Relaxed structures from a DFT study of an adlayer of atomic H on Si-terminated C49-TiSi2(021) (axes a < c < b)

They can include metastable forms and reference structures, such as a clean host or a free molecule. Learned potentials proposed many of the starting structures, and made any amorphous part.

A slab (H18Si60Ti30), relaxed in rev-vdW-DF2 with the first 50 atoms held:
108
Lattice="11.7086 0 0 -1.6479 11.592 0 0 0 25" pbc="T T F"
Si 1.822 2.099 6
Si 10.859 4.418 6
Si 8.188 6.736 6
Si 5.517 9.055 6
Si 2.845 11.373 6
Si 8.806 2.053 6.371
Si 6.135 4.371 6.371
Si 3.464 6.689 6.371
Si 0.793 9.008 6.371
Si 9.83 11.326 6.371
Ti 7.108 0.096 7.026
Ti 4.437 2.414 7.026
Ti 1.766 4.732 7.026
Ti -0.906 7.051 7.026
Ti 8.132 9.369 7.026
Ti 11.299 2.226 7.299
Ti 8.627 4.544 7.299
Ti 5.956 6.863 7.299
Ti 3.285 9.181 7.299
Ti 0.614 11.499 7.299
Si 9.6 0.269 7.954
Si 6.929 2.587 7.954
Si 4.258 4.906 7.954
Si 1.586 7.224 7.954
Si -1.085 9.543 7.954
Si 4.876 0.222 8.325
Si 2.205 2.541 8.325
Si -0.466 4.859 8.325
Si 8.571 7.177 8.325
Si 5.9 9.496 8.325
Si 0.732 0.844 9.162
Si 9.77 3.162 9.162
Si 7.098 5.481 9.162
Si 4.427 7.799 9.162
Si 1.756 10.117 9.162
Si 7.717 0.797 9.533
Si 5.045 3.115 9.533
Si 2.374 5.434 9.533
Si -0.297 7.752 9.533
Si 8.74 10.07 9.533
Ti 3.347 1.158 10.188
Ti 0.676 3.477 10.188
Ti 9.713 5.795 10.188
Ti 7.042 8.114 10.188
Ti 4.371 10.432 10.188
Ti 10.209 0.97 10.46
Ti 7.538 3.289 10.46
Ti 4.866 5.607 10.46
Ti 2.195 7.926 10.46
Ti -0.476 10.244 10.46
Si 5.829 1.352 11.114
Si 3.184 3.65 11.111
Si 0.515 5.977 11.111
Si 9.547 8.287 11.122
Si 6.871 10.626 11.107
Si 1.113 1.253 11.482
Si 10.162 3.606 11.463
Si 7.47 5.908 11.486
Si 4.794 8.256 11.475
Si 2.112 10.539 11.475
Si 8.728 1.911 12.292
Si 3.331 6.578 12.285
Si 0.658 8.863 12.345
Si 9.704 11.169 12.329
Si 6.02 4.242 12.419
Si 1.278 4.134 12.743
Si 10.334 6.463 12.746
Si 7.644 8.811 12.692
Si 4.945 11.133 12.736
Si 3.926 1.872 12.848
Ti 11.234 2.134 13.256
Ti 8.624 4.504 13.306
Ti 5.924 6.864 13.302
Ti 3.226 9.139 13.362
Ti 0.551 11.425 13.367
Ti 6.592 2.028 13.549
Ti 3.746 4.468 13.55
Ti 1.157 6.661 13.587
Ti 10.113 8.994 13.622
Ti 7.466 11.332 13.591
Si 4.691 0.025 14.224
Si -0.613 4.59 14.166
Si 8.346 6.917 14.188
Si 5.676 9.293 14.154
Si 1.908 2.265 14.31
H 7.984 1.093 14.745
H 2.645 5.676 14.748
Si 0.85 9.08 14.667
Si 11.662 0.061 14.798
Si 9.078 2.358 14.783
Si 3.751 6.931 14.769
H 8.917 10.408 14.777
Si 6.073 4.277 14.851
H 6.83 7.043 14.944
H 2.382 0.686 14.98
H 8.654 5.435 14.95
H 4.136 9.52 14.952
H 6.144 2.7 15.222
H 4.503 4.125 15.211
H 9.122 7.818 15.213
H 6.447 10.109 15.236
H 0.051 5.391 15.313
H 5.022 0.367 15.651
H 2.213 2.884 15.651
H 6.515 4.813 16.173
H 0.084 0.137 16.295
H 9.149 2.418 16.288
H 3.79 7.05 16.271

A slab (H18Si60Ti30), relaxed in rev-vdW-DF2 with the first 50 atoms held:
108
Lattice="11.7086 0 0 -1.6479 11.592 0 0 0 25" pbc="T T F"
Si 1.822 2.099 6
Si 10.859 4.418 6
Si 8.188 6.736 6
Si 5.517 9.055 6
Si 2.845 11.373 6
Si 8.806 2.053 6.371
Si 6.135 4.371 6.371
Si 3.464 6.689 6.371
Si 0.793 9.008 6.371
Si 9.83 11.326 6.371
Ti 7.108 0.096 7.026
Ti 4.437 2.414 7.026
Ti 1.766 4.732 7.026
Ti -0.906 7.051 7.026
Ti 8.132 9.369 7.026
Ti 11.299 2.226 7.299
Ti 8.627 4.544 7.299
Ti 5.956 6.863 7.299
Ti 3.285 9.181 7.299
Ti 0.614 11.499 7.299
Si 9.6 0.269 7.954
Si 6.929 2.587 7.954
Si 4.258 4.906 7.954
Si 1.586 7.224 7.954
Si -1.085 9.543 7.954
Si 4.876 0.222 8.325
Si 2.205 2.541 8.325
Si -0.466 4.859 8.325
Si 8.571 7.177 8.325
Si 5.9 9.496 8.325
Si 0.732 0.844 9.162
Si 9.77 3.162 9.162
Si 7.098 5.481 9.162
Si 4.427 7.799 9.162
Si 1.756 10.117 9.162
Si 7.717 0.797 9.533
Si 5.045 3.115 9.533
Si 2.374 5.434 9.533
Si -0.297 7.752 9.533
Si 8.74 10.07 9.533
Ti 3.347 1.158 10.188
Ti 0.676 3.477 10.188
Ti 9.713 5.795 10.188
Ti 7.042 8.114 10.188
Ti 4.371 10.432 10.188
Ti 10.209 0.97 10.46
Ti 7.538 3.289 10.46
Ti 4.866 5.607 10.46
Ti 2.195 7.926 10.46
Ti -0.476 10.244 10.46
Si 5.84 1.347 11.107
Si 3.183 3.651 11.111
Si 0.512 5.981 11.105
Si 9.538 8.29 11.121
Si 6.878 10.62 11.098
Si 1.097 1.251 11.485
Si 10.128 3.585 11.479
Si 7.454 5.889 11.489
Si 4.795 8.213 11.482
Si 2.112 10.535 11.483
Si 8.665 1.906 12.334
Si 5.977 4.191 12.308
Si 3.34 6.53 12.338
Si 0.654 8.858 12.343
Si 9.689 11.161 12.33
Si 3.907 1.814 12.738
Si 1.266 4.154 12.7
Si 10.316 6.456 12.717
Si 7.609 8.802 12.716
Si 4.951 11.106 12.706
Ti 11.228 2.141 13.304
Ti 3.211 9.091 13.306
Ti 8.563 4.503 13.368
Ti 5.925 6.79 13.368
Ti 0.548 11.441 13.373
Ti 6.444 2.022 13.592
Ti 3.762 4.335 13.598
Ti 1.123 6.675 13.606
Ti 10.131 8.977 13.613
Ti 7.463 11.322 13.598
Si 1.936 2.29 14.219
Si -0.611 4.599 14.158
Si 8.366 6.942 14.187
Si 5.661 9.307 14.157
Si 3.069 11.546 14.158
Si 11.656 0.021 14.821
H 7.949 1.065 14.773
Si 9.028 2.312 14.825
H 5.232 3.351 14.775
Si 6.309 4.578 14.803
H 2.612 5.699 14.781
Si 3.694 6.945 14.832
H -0.064 8.029 14.789
Si 1.015 9.272 14.838
H 8.938 10.366 14.789
H 2.436 0.784 14.979
H 8.715 5.468 14.983
H 6.856 7.074 14.983
H 5.448 0.835 15.226
H 2.713 3.192 15.234
H 0.115 5.484 15.226
H 9.151 7.852 15.201
H 6.432 10.159 15.221
H 0.087 0.098 16.319
H 9.102 2.392 16.329
H 6.428 4.699 16.3
H 3.777 7.022 16.335
H 1.113 9.346 16.34

A slab (H18Si60Ti30), relaxed in rev-vdW-DF2 with the first 50 atoms held:
108
Lattice="11.7086 0 0 -1.6479 11.592 0 0 0 25" pbc="T T F"
Si 1.822 2.099 6
Si 10.859 4.418 6
Si 8.188 6.736 6
Si 5.517 9.055 6
Si 2.845 11.373 6
Si 8.806 2.053 6.371
Si 6.135 4.371 6.371
Si 3.464 6.689 6.371
Si 0.793 9.008 6.371
Si 9.83 11.326 6.371
Ti 7.108 0.096 7.026
Ti 4.437 2.414 7.026
Ti 1.766 4.732 7.026
Ti -0.906 7.051 7.026
Ti 8.132 9.369 7.026
Ti 11.299 2.226 7.299
Ti 8.627 4.544 7.299
Ti 5.956 6.863 7.299
Ti 3.285 9.181 7.299
Ti 0.614 11.499 7.299
Si 9.6 0.269 7.954
Si 6.929 2.587 7.954
Si 4.258 4.906 7.954
Si 1.586 7.224 7.954
Si -1.085 9.543 7.954
Si 4.876 0.222 8.325
Si 2.205 2.541 8.325
Si -0.466 4.859 8.325
Si 8.571 7.177 8.325
Si 5.9 9.496 8.325
Si 0.732 0.844 9.162
Si 9.77 3.162 9.162
Si 7.098 5.481 9.162
Si 4.427 7.799 9.162
Si 1.756 10.117 9.162
Si 7.717 0.797 9.533
Si 5.045 3.115 9.533
Si 2.374 5.434 9.533
Si -0.297 7.752 9.533
Si 8.74 10.07 9.533
Ti 3.347 1.158 10.188
Ti 0.676 3.477 10.188
Ti 9.713 5.795 10.188
Ti 7.042 8.114 10.188
Ti 4.371 10.432 10.188
Ti 10.209 0.97 10.46
Ti 7.538 3.289 10.46
Ti 4.866 5.607 10.46
Ti 2.195 7.926 10.46
Ti -0.476 10.244 10.46
Si 5.837 1.342 11.113
Si 3.181 3.664 11.102
Si 0.51 5.984 11.099
Si 9.546 8.288 11.111
Si 6.878 10.624 11.102
Si 1.1 1.262 11.483
Si 10.127 3.585 11.484
Si 7.457 5.893 11.492
Si 4.793 8.216 11.481
Si 2.115 10.531 11.485
Si 8.664 1.91 12.343
Si 5.982 4.191 12.314
Si 3.34 6.538 12.332
Si 9.701 11.168 12.331
Si 0.661 8.854 12.369
Si 3.903 1.836 12.716
Si 1.257 4.144 12.711
Si 10.322 6.455 12.72
Si 7.632 8.799 12.701
Si 4.961 11.112 12.698
Ti 11.216 2.135 13.305
Ti 3.231 9.136 13.347
Ti 0.572 11.43 13.348
Ti 8.556 4.5 13.369
Ti 5.925 6.788 13.368
Ti 6.424 2.008 13.611
Ti 3.763 4.358 13.59
Ti 1.121 6.647 13.587
Ti 10.114 8.974 13.598
Ti 7.488 11.326 13.603
Si 5.729 9.296 14.117
Si 1.958 2.343 14.16
Si -0.621 4.597 14.162
Si 8.376 6.942 14.187
Si 2.998 11.553 14.193
H 7.933 1.091 14.791
Si 9.022 2.325 14.838
H 5.259 3.327 14.784
Si 6.317 4.57 14.808
H 2.605 5.694 14.775
Si 3.672 6.951 14.83
Si 0.778 8.992 14.784
H 8.983 10.328 14.779
Si -1.636 11.563 14.826
H 3.164 0.101 14.974
H 8.72 5.463 14.979
H 6.859 7.085 14.977
H 3.373 10.104 14.968
H 5.459 0.887 15.181
H 2.731 3.188 15.226
H 0.088 5.49 15.232
H 9.182 7.833 15.202
H 6.411 10.087 15.269
H 1.197 9.441 16.164
H 0.07 0.096 16.326
H 9.111 2.407 16.34
H 6.415 4.714 16.305
H 3.768 7.026 16.332

A slab (H20Si60Ti30), relaxed in rev-vdW-DF2 with the first 50 atoms held:
110
Lattice="11.7086 0 0 -1.6479 11.592 0 0 0 25" pbc="T T F"
Si 1.822 2.099 6
Si 10.859 4.418 6
Si 8.188 6.736 6
Si 5.517 9.055 6
Si 2.845 11.373 6
Si 8.806 2.053 6.371
Si 6.135 4.371 6.371
Si 3.464 6.689 6.371
Si 0.793 9.008 6.371
Si 9.83 11.326 6.371
Ti 7.108 0.096 7.026
Ti 4.437 2.414 7.026
Ti 1.766 4.732 7.026
Ti -0.906 7.051 7.026
Ti 8.132 9.369 7.026
Ti 11.299 2.226 7.299
Ti 8.627 4.544 7.299
Ti 5.956 6.863 7.299
Ti 3.285 9.181 7.299
Ti 0.614 11.499 7.299
Si 9.6 0.269 7.954
Si 6.929 2.587 7.954
Si 4.258 4.906 7.954
Si 1.586 7.224 7.954
Si -1.085 9.543 7.954
Si 4.876 0.222 8.325
Si 2.205 2.541 8.325
Si -0.466 4.859 8.325
Si 8.571 7.177 8.325
Si 5.9 9.496 8.325
Si 0.732 0.844 9.162
Si 9.77 3.162 9.162
Si 7.098 5.481 9.162
Si 4.427 7.799 9.162
Si 1.756 10.117 9.162
Si 7.717 0.797 9.533
Si 5.045 3.115 9.533
Si 2.374 5.434 9.533
Si -0.297 7.752 9.533
Si 8.74 10.07 9.533
Ti 3.347 1.158 10.188
Ti 0.676 3.477 10.188
Ti 9.713 5.795 10.188
Ti 7.042 8.114 10.188
Ti 4.371 10.432 10.188
Ti 10.209 0.97 10.46
Ti 7.538 3.289 10.46
Ti 4.866 5.607 10.46
Ti 2.195 7.926 10.46
Ti -0.476 10.244 10.46
Si 5.831 1.349 11.12
Si 3.184 3.651 11.114
Si 0.517 5.981 11.114
Si 9.546 8.292 11.125
Si 6.871 10.628 11.111
Si 1.107 1.254 11.474
Si 10.164 3.6 11.466
Si 7.466 5.908 11.486
Si 4.794 8.25 11.467
Si 2.12 10.546 11.476
Si 8.724 1.906 12.288
Si 3.324 6.58 12.289
Si 0.666 8.873 12.34
Si 9.707 11.165 12.332
Si 6.018 4.244 12.424
Si 10.322 6.456 12.727
Si 7.632 8.811 12.71
Si 1.279 4.123 12.765
Si 4.942 11.128 12.756
Si 3.929 1.863 12.864
Ti 11.235 2.122 13.264
Ti 8.622 4.504 13.302
Ti 5.912 6.86 13.302
Ti 3.235 9.127 13.331
Ti 0.542 11.433 13.331
Ti 6.587 2.027 13.546
Ti 3.741 4.471 13.548
Ti 1.13 6.687 13.589
Ti 10.142 8.977 13.614
Ti 7.48 11.338 13.592
Si 4.685 0.018 14.247
Si -0.621 4.589 14.161
Si 8.335 6.912 14.184
Si 5.662 9.286 14.166
Si 1.933 2.262 14.295
H 7.974 1.089 14.745
H 2.627 5.695 14.748
Si 0.002 0.025 14.806
Si 9.068 2.352 14.78
Si 3.725 6.948 14.774
H -0.044 8.051 14.783
Si 1.03 9.31 14.822
H 8.963 10.379 14.777
Si 6.054 4.259 14.853
H 8.649 5.433 14.948
H 6.82 7.035 14.947
H 2.34 0.512 14.989
H 4.041 9.458 14.954
H 6.124 2.677 15.223
H 4.482 4.109 15.213
H 9.119 7.814 15.203
H 0.068 5.433 15.271
H 6.379 10.041 15.31
H 4.936 0.292 15.705
H 2.192 2.767 15.69
H 6.508 4.798 16.17
H 0.124 0.111 16.304
H 9.135 2.428 16.285
H 3.77 7.071 16.276
H 1.128 9.393 16.324

A slab (H20Si60Ti30), relaxed in rev-vdW-DF2 with the first 50 atoms held:
110
Lattice="11.7086 0 0 -1.6479 11.592 0 0 0 25" pbc="T T F"
Si 1.822 2.099 6
Si 10.859 4.418 6
Si 8.188 6.736 6
Si 5.517 9.055 6
Si 2.845 11.373 6
Si 8.806 2.053 6.371
Si 6.135 4.371 6.371
Si 3.464 6.689 6.371
Si 0.793 9.008 6.371
Si 9.83 11.326 6.371
Ti 7.108 0.096 7.026
Ti 4.437 2.414 7.026
Ti 1.766 4.732 7.026
Ti -0.906 7.051 7.026
Ti 8.132 9.369 7.026
Ti 11.299 2.226 7.299
Ti 8.627 4.544 7.299
Ti 5.956 6.863 7.299
Ti 3.285 9.181 7.299
Ti 0.614 11.499 7.299
Si 9.6 0.269 7.954
Si 6.929 2.587 7.954
Si 4.258 4.906 7.954
Si 1.586 7.224 7.954
Si -1.085 9.543 7.954
Si 4.876 0.222 8.325
Si 2.205 2.541 8.325
Si -0.466 4.859 8.325
Si 8.571 7.177 8.325
Si 5.9 9.496 8.325
Si 0.732 0.844 9.162
Si 9.77 3.162 9.162
Si 7.098 5.481 9.162
Si 4.427 7.799 9.162
Si 1.756 10.117 9.162
Si 7.717 0.797 9.533
Si 5.045 3.115 9.533
Si 2.374 5.434 9.533
Si -0.297 7.752 9.533
Si 8.74 10.07 9.533
Ti 3.347 1.158 10.188
Ti 0.676 3.477 10.188
Ti 9.713 5.795 10.188
Ti 7.042 8.114 10.188
Ti 4.371 10.432 10.188
Ti 10.209 0.97 10.46
Ti 7.538 3.289 10.46
Ti 4.866 5.607 10.46
Ti 2.195 7.926 10.46
Ti -0.476 10.244 10.46
Si 5.825 1.349 11.118
Si 3.178 3.66 11.109
Si 0.513 5.981 11.106
Si 9.548 8.287 11.116
Si 6.888 10.625 11.099
Si 1.111 1.256 11.477
Si 10.151 3.594 11.469
Si 7.455 5.89 11.486
Si 4.802 8.246 11.467
Si 2.11 10.537 11.482
Si 8.693 1.913 12.32
Si 3.331 6.597 12.294
Si 0.635 8.835 12.304
Si 9.725 11.171 12.339
Si 6.008 4.203 12.42
Si 10.313 6.444 12.726
Si 7.643 8.798 12.711
Si 4.978 11.103 12.69
Si 3.903 1.886 12.789
Si 1.264 4.131 12.766
Ti 11.224 2.126 13.259
Ti 8.608 4.493 13.308
Ti 5.922 6.843 13.315
Ti 3.224 9.161 13.341
Ti 0.586 11.422 13.357
Ti 3.724 4.5 13.544
Ti 6.516 1.966 13.645
Ti 1.126 6.668 13.572
Ti 10.132 8.975 13.609
Ti 7.513 11.338 13.593
Si 5.734 9.306 14.122
Si -0.631 4.587 14.17
Si 8.344 6.893 14.186
Si 3.027 11.572 14.179
Si 1.948 2.334 14.257
H 2.616 5.737 14.748
Si 0.039 0.035 14.822
H 7.994 1.083 14.772
Si 9.071 2.363 14.806
Si 3.716 6.997 14.791
H -0.103 7.986 14.765
Si 0.967 9.22 14.787
H 9.013 10.371 14.78
Si 6.022 4.372 14.853
H 3.181 0.105 14.983
H 8.617 5.397 14.963
H 6.829 7.034 14.952
H 3.389 10.093 14.964
H 5.528 0.853 15.172
H 6.199 2.817 15.244
H 4.45 4.111 15.205
H 9.121 7.803 15.204
H 0.059 5.427 15.282
H 6.377 10.058 15.31
H 2.229 2.695 15.692
H 6.439 4.868 16.201
H 0.102 0.131 16.326
H 9.172 2.406 16.311
H 3.775 7.063 16.297
H 1.121 9.329 16.282

A slab (H20Si60Ti30), relaxed in rev-vdW-DF2 with the first 50 atoms held:
110
Lattice="11.7086 0 0 -1.6479 11.592 0 0 0 25" pbc="T T F"
Si 1.822 2.099 6
Si 10.859 4.418 6
Si 8.188 6.736 6
Si 5.517 9.055 6
Si 2.845 11.373 6
Si 8.806 2.053 6.371
Si 6.135 4.371 6.371
Si 3.464 6.689 6.371
Si 0.793 9.008 6.371
Si 9.83 11.326 6.371
Ti 7.108 0.096 7.026
Ti 4.437 2.414 7.026
Ti 1.766 4.732 7.026
Ti -0.906 7.051 7.026
Ti 8.132 9.369 7.026
Ti 11.299 2.226 7.299
Ti 8.627 4.544 7.299
Ti 5.956 6.863 7.299
Ti 3.285 9.181 7.299
Ti 0.614 11.499 7.299
Si 9.6 0.269 7.954
Si 6.929 2.587 7.954
Si 4.258 4.906 7.954
Si 1.586 7.224 7.954
Si -1.085 9.543 7.954
Si 4.876 0.222 8.325
Si 2.205 2.541 8.325
Si -0.466 4.859 8.325
Si 8.571 7.177 8.325
Si 5.9 9.496 8.325
Si 0.732 0.844 9.162
Si 9.77 3.162 9.162
Si 7.098 5.481 9.162
Si 4.427 7.799 9.162
Si 1.756 10.117 9.162
Si 7.717 0.797 9.533
Si 5.045 3.115 9.533
Si 2.374 5.434 9.533
Si -0.297 7.752 9.533
Si 8.74 10.07 9.533
Ti 3.347 1.158 10.188
Ti 0.676 3.477 10.188
Ti 9.713 5.795 10.188
Ti 7.042 8.114 10.188
Ti 4.371 10.432 10.188
Ti 10.209 0.97 10.46
Ti 7.538 3.289 10.46
Ti 4.866 5.607 10.46
Ti 2.195 7.926 10.46
Ti -0.476 10.244 10.46
Si 5.825 1.349 11.119
Si 3.178 3.661 11.11
Si 0.514 5.982 11.108
Si 9.548 8.287 11.117
Si 6.888 10.626 11.1
Si 1.111 1.256 11.476
Si 10.151 3.594 11.469
Si 7.456 5.89 11.486
Si 4.802 8.247 11.466
Si 2.11 10.538 11.481
Si 8.693 1.913 12.319
Si 3.333 6.598 12.294
Si 0.636 8.836 12.304
Si 9.725 11.17 12.338
Si 6.007 4.203 12.419
Si 10.316 6.443 12.729
Si 7.641 8.8 12.713
Si 4.979 11.104 12.693
Si 3.904 1.887 12.79
Si 1.263 4.133 12.769
Ti 11.225 2.125 13.257
Ti 8.606 4.493 13.309
Ti 5.923 6.844 13.311
Ti 3.224 9.161 13.336
Ti 0.585 11.422 13.356
Ti 3.726 4.502 13.546
Ti 6.517 1.966 13.645
Ti 1.131 6.672 13.572
Ti 10.132 8.974 13.61
Ti 7.515 11.341 13.593
Si 5.731 9.304 14.126
Si -0.635 4.583 14.174
Si 8.344 6.896 14.183
Si 3.026 11.572 14.178
Si 1.949 2.334 14.255
Si 0.042 0.034 14.822
H 8 1.089 14.771
Si 9.076 2.368 14.804
H 2.623 5.738 14.752
Si 3.72 7.001 14.79
H -0.099 7.985 14.77
Si 0.971 9.219 14.787
H 9.017 10.371 14.783
Si 6.031 4.373 14.851
H 6.824 7.036 14.949
H 3.176 0.098 14.982
H 8.622 5.401 14.961
H 3.383 10.089 14.96
H 5.522 0.851 15.173
H 6.2 2.818 15.24
H 4.458 4.116 15.204
H 9.121 7.802 15.205
H 0.03 5.389 15.317
H 6.361 10.039 15.328
H 2.228 2.703 15.689
H 6.446 4.869 16.2
H 0.103 0.134 16.326
H 9.18 2.405 16.308
H 3.777 7.071 16.296
H 1.127 9.329 16.282

A slab (H20Si60Ti30), relaxed in rev-vdW-DF2 with the first 50 atoms held:
110
Lattice="11.7086 0 0 -1.6479 11.592 0 0 0 25" pbc="T T F"
Si 1.822 2.099 6
Si 10.859 4.418 6
Si 8.188 6.736 6
Si 5.517 9.055 6
Si 2.845 11.373 6
Si 8.806 2.053 6.371
Si 6.135 4.371 6.371
Si 3.464 6.689 6.371
Si 0.793 9.008 6.371
Si 9.83 11.326 6.371
Ti 7.108 0.096 7.026
Ti 4.437 2.414 7.026
Ti 1.766 4.732 7.026
Ti -0.906 7.051 7.026
Ti 8.132 9.369 7.026
Ti 11.299 2.226 7.299
Ti 8.627 4.544 7.299
Ti 5.956 6.863 7.299
Ti 3.285 9.181 7.299
Ti 0.614 11.499 7.299
Si 9.6 0.269 7.954
Si 6.929 2.587 7.954
Si 4.258 4.906 7.954
Si 1.586 7.224 7.954
Si -1.085 9.543 7.954
Si 4.876 0.222 8.325
Si 2.205 2.541 8.325
Si -0.466 4.859 8.325
Si 8.571 7.177 8.325
Si 5.9 9.496 8.325
Si 0.732 0.844 9.162
Si 9.77 3.162 9.162
Si 7.098 5.481 9.162
Si 4.427 7.799 9.162
Si 1.756 10.117 9.162
Si 7.717 0.797 9.533
Si 5.045 3.115 9.533
Si 2.374 5.434 9.533
Si -0.297 7.752 9.533
Si 8.74 10.07 9.533
Ti 3.347 1.158 10.188
Ti 0.676 3.477 10.188
Ti 9.713 5.795 10.188
Ti 7.042 8.114 10.188
Ti 4.371 10.432 10.188
Ti 10.209 0.97 10.46
Ti 7.538 3.289 10.46
Ti 4.866 5.607 10.46
Ti 2.195 7.926 10.46
Ti -0.476 10.244 10.46
Si 5.839 1.342 11.113
Si 3.187 3.651 11.104
Si 0.519 5.974 11.117
Si 9.545 8.301 11.127
Si 6.869 10.629 11.118
Si 1.093 1.279 11.457
Si 10.163 3.593 11.469
Si 7.479 5.91 11.482
Si 4.795 8.259 11.48
Si 2.109 10.516 11.467
Si 8.719 1.897 12.281
Si 3.332 6.589 12.278
Si 9.719 11.188 12.34
Si 6.038 4.248 12.421
Si 0.672 8.877 12.428
Si 1.29 4.118 12.736
Si 10.331 6.499 12.719
Si 7.606 8.815 12.727
Si 4.908 11.111 12.791
Si 3.949 1.857 12.858
Ti 0.543 11.458 13.223
Ti 11.253 2.174 13.33
Ti 8.639 4.514 13.307
Ti 5.933 6.852 13.297
Ti 3.137 9.115 13.364
Ti 6.574 2.019 13.53
Ti 3.761 4.473 13.527
Ti 1.164 6.593 13.57
Ti 10.124 9.02 13.647
Ti 7.483 11.334 13.59
Si -0.63 4.604 14.147
Si 8.345 6.92 14.186
Si 5.654 9.308 14.178
Si 4.653 0.031 14.273
Si 2.037 2.289 14.258
H 7.93 1.085 14.742
H 2.645 5.675 14.717
Si 0.104 0.052 14.812
Si 9.023 2.343 14.769
Si 6.059 4.239 14.839
Si 3.755 6.938 14.761
H 9.068 10.377 14.793
H -0.216 3.066 14.942
H 8.689 5.446 14.954
H 6.837 7.019 14.951
H -0.187 8.524 15.03
H 2.232 8.868 15.028
Si 0.881 9.786 15.032
H 6.103 2.653 15.206
H 4.48 4.109 15.195
H 0.092 5.458 15.238
H 9.122 7.844 15.193
H 6.43 10.112 15.266
H 4.944 0.266 15.732
H 2.297 2.611 15.706
H 6.516 4.782 16.152
H 0.154 0.13 16.318
H 9.123 2.417 16.272
H 3.768 7.018 16.267
H 0.917 9.956 16.529

A slab (H25Si60Ti30), relaxed in rev-vdW-DF2 with the first 50 atoms held:
115
Lattice="11.7086 0 0 -1.6479 11.592 0 0 0 25" pbc="T T F"
Si 1.822 2.099 6
Si 10.859 4.418 6
Si 8.188 6.736 6
Si 5.517 9.055 6
Si 2.845 11.373 6
Si 8.806 2.053 6.371
Si 6.135 4.371 6.371
Si 3.464 6.689 6.371
Si 0.793 9.008 6.371
Si 9.83 11.326 6.371
Ti 7.108 0.096 7.026
Ti 4.437 2.414 7.026
Ti 1.766 4.732 7.026
Ti -0.906 7.051 7.026
Ti 8.132 9.369 7.026
Ti 11.299 2.226 7.299
Ti 8.627 4.544 7.299
Ti 5.956 6.863 7.299
Ti 3.285 9.181 7.299
Ti 0.614 11.499 7.299
Si 9.6 0.269 7.954
Si 6.929 2.587 7.954
Si 4.258 4.906 7.954
Si 1.586 7.224 7.954
Si -1.085 9.543 7.954
Si 4.876 0.222 8.325
Si 2.205 2.541 8.325
Si -0.466 4.859 8.325
Si 8.571 7.177 8.325
Si 5.9 9.496 8.325
Si 0.732 0.844 9.162
Si 9.77 3.162 9.162
Si 7.098 5.481 9.162
Si 4.427 7.799 9.162
Si 1.756 10.117 9.162
Si 7.717 0.797 9.533
Si 5.045 3.115 9.533
Si 2.374 5.434 9.533
Si -0.297 7.752 9.533
Si 8.74 10.07 9.533
Ti 3.347 1.158 10.188
Ti 0.676 3.477 10.188
Ti 9.713 5.795 10.188
Ti 7.042 8.114 10.188
Ti 4.371 10.432 10.188
Ti 10.209 0.97 10.46
Ti 7.538 3.289 10.46
Ti 4.866 5.607 10.46
Ti 2.195 7.926 10.46
Ti -0.476 10.244 10.46
Si 5.866 1.364 11.092
Si 3.156 3.665 11.098
Si 0.495 5.969 11.11
Si 9.545 8.287 11.109
Si 6.873 10.6 11.098
Si 1.072 1.273 11.487
Si 10.153 3.596 11.47
Si 7.479 5.919 11.467
Si 4.788 8.2 11.508
Si 2.163 10.581 11.458
Si 8.699 1.929 12.329
Si 6.033 4.258 12.337
Si 0.742 8.932 12.279
Si 3.348 6.516 12.402
Si 9.676 11.191 12.391
Si 3.962 1.823 12.668
Si 7.685 8.793 12.734
Si 4.931 11.144 12.682
Si 1.247 4.21 12.752
Si 10.315 6.476 12.809
Ti 8.585 4.515 13.291
Ti 0.599 11.498 13.292
Ti 11.223 2.23 13.378
Ti 5.986 6.778 13.384
Ti 3.226 9.19 13.377
Ti 1.084 6.782 13.483
Ti 10.297 8.984 13.5
Ti 6.469 2.084 13.556
Ti 3.798 4.244 13.604
Ti 7.371 11.312 13.607
Si 2.005 2.283 14.141
Si 5.687 9.264 14.137
Si 4.712 0.072 14.151
Si -0.623 4.738 14.289
Si 8.487 7.044 14.265
H 5.343 3.419 14.736
H 8.019 1.14 14.79
Si 3.385 6.637 14.817
H -0.039 8.177 14.776
Si 9.856 11.206 14.816
H 2.313 0.805 14.928
H 0.578 2.45 14.94
Si 8.953 2.538 14.864
Si 6.676 4.501 14.91
H 6.036 7.872 14.943
H 2.282 8.737 14.922
H 4.242 9.41 14.941
Si 0.902 9.568 14.908
H 10.418 1.83 14.983
H 8.5 4.778 15.047
H 5.777 5.852 14.987
H 2.877 3.166 15.121
H 6.463 10.243 15.116
H 3.581 5.091 15.23
H 1.787 6.398 15.165
H 9.751 9.585 15.158
H 8.287 11.217 15.208
H 5.302 0.764 15.387
H -0.53 4.879 15.784
H 8.6 7.157 15.761
H 0.225 0.059 16.183
H 3.773 7.154 16.17
H 8.863 2.68 16.361
H 6.708 4.373 16.409
H 0.848 9.627 16.416
